Relaxed structures: Fm-3m Na2Se(110) on P21/c As2Se3(010)

3 cells of Na2Se(110) on 2 of As2Se3(010), with [1-1-2] along [100]; the film is strained by +4.7% and +3.6% in the plane and −2.5% along its normal. The learned potential PET-MAD placed the film on the substrate, for up to three pairs of terminations. DFT then relaxed up to 6 Å on each side of the interface, with the rest of the substrate held and the rest of the film rigid, and the same atoms of each slab alone.

The interface (40 As, 48 Na and 84 Se atoms), relaxed in r2SCAN+rVV10:
172
Lattice="8.6126 0 0 -0.1093 12.1222 0 0 0 56" pbc="T T F"
Se 2.314 10.37 7.184
Se 6.62 10.37 7.184
Se 2.379 4.961 7.34
Se 6.686 4.961 7.34
As 3.853 12.05 8.034
As 8.16 12.05 8.034
As 3.94 3.297 8.176
As 8.246 3.297 8.176
Se 0.331 7.639 8.233
Se 4.638 7.639 8.233
Se 2.532 1.573 9.173
Se 6.838 1.573 9.173
As 1.745 9.346 9.267
As 6.052 9.346 9.267
As 1.745 6.024 9.386
As 6.051 6.024 9.386
Se 0.171 11.004 10.091
Se 4.478 11.004 10.091
Se 0.216 4.325 10.268
Se 4.523 4.325 10.268
Se 4.123 7.921 12.168
Se 8.43 7.921 12.168
Se 4.177 1.185 12.453
Se 8.484 1.185 12.453
As 2.615 6.195 13.016
As 6.922 6.195 13.016
As 2.608 2.859 13.234
As 6.914 2.859 13.234
Se 1.806 10.65 13.281
Se 6.112 10.65 13.281
Se 4.013 4.589 14.241
Se 8.32 4.589 14.241
As 0.4 8.92 14.287
As 4.707 8.92 14.287
As 0.517 0.134 14.506
As 4.823 0.134 14.506
Se 1.97 7.246 15.068
Se 6.276 7.246 15.068
Se 2.025 1.86 15.353
Se 6.331 1.86 15.353
Se 2.172 10.262 17.159
Se 6.478 10.262 17.159
Se 2.227 4.877 17.444
Se 6.534 4.877 17.444
As 3.68 11.988 18.007
As 7.987 11.988 18.007
As 3.797 3.203 18.225
As 8.103 3.203 18.225
Se 0.184 7.533 18.271
Se 4.49 7.533 18.271
Se 2.392 1.472 19.232
Se 6.698 1.472 19.232
As 1.589 9.264 19.278
As 5.895 9.264 19.278
As 1.582 5.927 19.497
As 5.888 5.927 19.497
Se 0.02 10.938 20.059
Se 4.326 10.938 20.059
Se 0.074 4.201 20.344
Se 4.38 4.201 20.344
Se 4.123 7.921 22.15
Se 8.43 7.921 22.15
Se 4.177 1.185 22.435
Se 8.484 1.185 22.435
As 2.615 6.195 22.998
As 6.922 6.195 22.998
As 2.608 2.859 23.216
As 6.914 2.859 23.216
Se 1.806 10.65 23.262
Se 6.112 10.65 23.262
Se 4.013 4.589 24.223
Se 8.32 4.589 24.223
As 0.4 8.92 24.269
As 4.707 8.92 24.269
As 0.517 0.134 24.488
As 4.823 0.134 24.488
Se 1.97 7.246 25.05
Se 6.276 7.246 25.05
Se 2.025 1.86 25.335
Se 6.331 1.86 25.335
Se 2.366 10.268 27.234
Se 6.739 4.959 27.438
Se 6.643 10.206 27.403
Se 2.458 4.962 27.451
As 3.882 12.039 27.937
As 8.294 3.213 28.038
As 8.149 11.977 28.09
As 3.993 3.281 28.176
Se 0.366 7.574 28.506
Se 4.688 7.563 28.518
Se 6.874 1.528 29.119
Se 2.588 1.543 29.167
As 1.823 9.313 29.395
As 1.813 5.888 29.632
As 6.163 5.91 29.563
As 5.972 9.342 29.582
Se 4.326 11.029 30.108
Se 0.297 4.111 30.227
Se 0.33 11.067 30.214
Se 4.632 4.177 30.352
Na 1.409 2.438 32.53
Na 4.648 0.496 32.615
Na 4.224 6.5 32.614
Na 7.328 4.302 32.74
Na 1.637 8.454 32.722
Se 4.441 9.41 32.721
Na 7.134 10.664 32.687
Se 1.463 5.571 32.805
Se 7.329 1.424 32.855
Se 3.006 1.436 34.866
Se 5.794 5.474 34.91
Se 0.079 9.523 34.923
Na 0.194 0.412 35.015
Na 5.827 2.45 35.026
Na 2.977 4.421 34.972
Na -0.003 6.535 35.026
Na 5.867 8.454 34.997
Na 2.932 10.572 34.953
Na 4.464 0.41 37.303
Se 7.304 1.433 37.303
Na 1.534 2.46 37.304
Na 7.298 4.451 37.303
Se 1.526 5.473 37.303
Na 4.368 6.501 37.304
Na 1.52 8.491 37.303
Se 4.36 9.514 37.303
Na 7.202 10.541 37.304
Na 0.157 0.41 39.625
Se 2.998 1.433 39.625
Na 5.84 2.46 39.626
Na 2.992 4.451 39.625
Se 5.832 5.473 39.625
Na 0.062 6.501 39.626
Na 5.826 8.491 39.625
Se 0.054 9.514 39.625
Na 2.896 10.541 39.626
Na 4.464 0.41 41.947
Se 7.304 1.433 41.947
Na 1.534 2.46 41.947
Na 7.298 4.451 41.947
Se 1.526 5.473 41.947
Na 4.368 6.501 41.947
Na 1.52 8.491 41.947
Se 4.36 9.514 41.947
Na 7.202 10.541 41.947
Na 0.157 0.41 44.269
Se 2.998 1.433 44.269
Na 5.84 2.46 44.269
Na 2.992 4.451 44.269
Se 5.832 5.473 44.269
Na 0.062 6.501 44.269
Na 5.826 8.491 44.269
Se 0.054 9.514 44.269
Na 2.896 10.541 44.269
Na 4.463 0.41 46.575
Na 1.531 2.461 46.576
Na 7.298 4.451 46.575
Na 4.366 6.502 46.576
Na 1.519 8.492 46.575
Na 7.2 10.543 46.576
Se 7.303 1.435 46.67
Se 1.525 5.476 46.67
Se 4.359 9.517 46.67
Na 0.311 0.306 48.822
Se 3 1.436 48.818
Na 5.684 2.572 48.825
Na 3.146 4.347 48.822
Se 5.835 5.477 48.818
Na 8.519 6.613 48.825
Na 5.98 8.387 48.822
Se 0.057 9.518 48.818
Na 2.74 10.653 48.825

The strained slab of Fm-3m Na2Se(110) alone (48 Na and 24 Se atoms), relaxed in r2SCAN+rVV10:
72
Lattice="8.6126 0 0 -0.1093 12.1222 0 0 0 30.24" pbc="T T F"
Na 4.614 0.299 7.084
Se 7.303 1.429 7.088
Na 1.375 2.564 7.081
Na 7.449 4.339 7.084
Se 1.525 5.47 7.088
Na 4.209 6.605 7.081
Na 1.67 8.38 7.084
Se 4.359 9.51 7.088
Na 7.044 10.646 7.081
Se 2.994 1.428 9.237
Se 5.828 5.468 9.237
Se 0.05 9.509 9.237
Na 0.155 0.403 9.33
Na 5.835 2.454 9.33
Na 2.989 4.444 9.33
Na 0.056 6.495 9.33
Na 5.824 8.484 9.33
Na 2.891 10.535 9.33
Na 4.46 0.402 11.637
Se 7.3 1.425 11.637
Na 1.53 2.452 11.638
Na 7.295 4.443 11.637
Se 1.522 5.466 11.637
Na 4.364 6.493 11.638
Na 1.516 8.484 11.637
Se 4.357 9.506 11.637
Na 7.199 10.534 11.638
Na 0.154 0.402 13.959
Se 2.994 1.425 13.959
Na 5.836 2.452 13.96
Na 2.988 4.443 13.959
Se 5.829 5.466 13.959
Na 0.058 6.493 13.96
Na 5.823 8.484 13.959
Se 0.05 9.506 13.959
Na 2.892 10.534 13.96
Na 4.46 0.402 16.281
Se 7.3 1.425 16.281
Na 1.53 2.452 16.281
Na 7.295 4.443 16.281
Se 1.522 5.466 16.281
Na 4.364 6.493 16.281
Na 1.516 8.484 16.281
Se 4.357 9.506 16.281
Na 7.199 10.534 16.281
Na 0.154 0.402 18.602
Se 2.994 1.425 18.602
Na 5.836 2.452 18.603
Na 2.988 4.443 18.602
Se 5.829 5.466 18.602
Na 0.058 6.493 18.603
Na 5.823 8.484 18.602
Se 0.05 9.506 18.602
Na 2.892 10.534 18.603
Na 4.459 0.402 20.909
Na 1.528 2.453 20.91
Na 7.294 4.443 20.909
Na 4.362 6.494 20.91
Na 1.516 8.484 20.909
Na 7.196 10.535 20.91
Se 7.3 1.427 21.004
Se 1.521 5.468 21.004
Se 4.356 9.509 21.004
Na 0.308 0.298 23.156
Se 2.997 1.429 23.152
Na 5.681 2.564 23.159
Na 3.142 4.339 23.156
Se 5.831 5.469 23.152
Na 8.515 6.605 23.159
Na 5.976 8.38 23.156
Se 0.053 9.51 23.152
Na 2.737 10.646 23.159
